Relaxed structures from a DFT study of a free-standing 1.09 nm thick (010) film of TiSi (Pnma); 6 atomic layers

They can include metastable forms, forms that only their symmetry keeps from distorting, and reference structures, such as a clean host or a free molecule. Many lattices were held, and may come from another functional.

A film (12 Si and 12 Ti atoms), relaxed in PBEsol:
24
Lattice="4.9922 0 0 0 6.5106 0 0 0 24.1" pbc="T T F"
Si 0.56 3.009 7.448
Si 1.936 6.264 7.448
Ti 3.07 2.13 7.713
Ti 4.419 5.386 7.713
Ti 0.62 1.152 9.301
Ti 1.876 4.408 9.301
Si 3.209 0.285 9.369
Si 4.28 3.541 9.369
Si 0.734 2.967 11.146
Si 1.762 6.223 11.146
Ti 3.136 2.106 11.158
Ti 4.352 5.361 11.158
Ti 0.64 1.149 12.942
Ti 1.856 4.405 12.942
Si 3.231 0.288 12.954
Si 4.258 3.543 12.954
Si 0.713 2.97 14.731
Si 1.784 6.225 14.731
Ti 3.116 2.103 14.799
Ti 4.372 5.358 14.799
Ti 0.574 1.125 16.387
Ti 1.923 4.38 16.387
Si 3.057 0.246 16.652
Si 4.432 3.502 16.652

A film (12 Si and 12 Ti atoms), relaxed in r2SCAN:
24
Lattice="4.9922 0 0 0 6.5106 0 0 0 24.1" pbc="T T F"
Si 0.542 3.012 7.408
Si 1.955 6.268 7.408
Ti 3.055 2.139 7.677
Ti 4.434 5.394 7.677
Si 3.204 0.287 9.349
Ti 0.623 1.158 9.274
Si 4.285 3.542 9.349
Ti 1.873 4.414 9.274
Ti 3.136 2.106 11.149
Si 0.725 2.971 11.137
Ti 4.352 5.361 11.149
Si 1.771 6.227 11.137
Si 3.221 0.284 12.963
Ti 0.64 1.149 12.951
Si 4.267 3.539 12.963
Ti 1.856 4.405 12.951
Ti 3.119 2.097 14.826
Si 0.708 2.968 14.751
Ti 4.369 5.352 14.826
Si 1.789 6.224 14.751
Ti 0.559 1.116 16.423
Ti 1.937 4.371 16.423
Si 3.038 0.243 16.692
Si 4.451 3.498 16.692
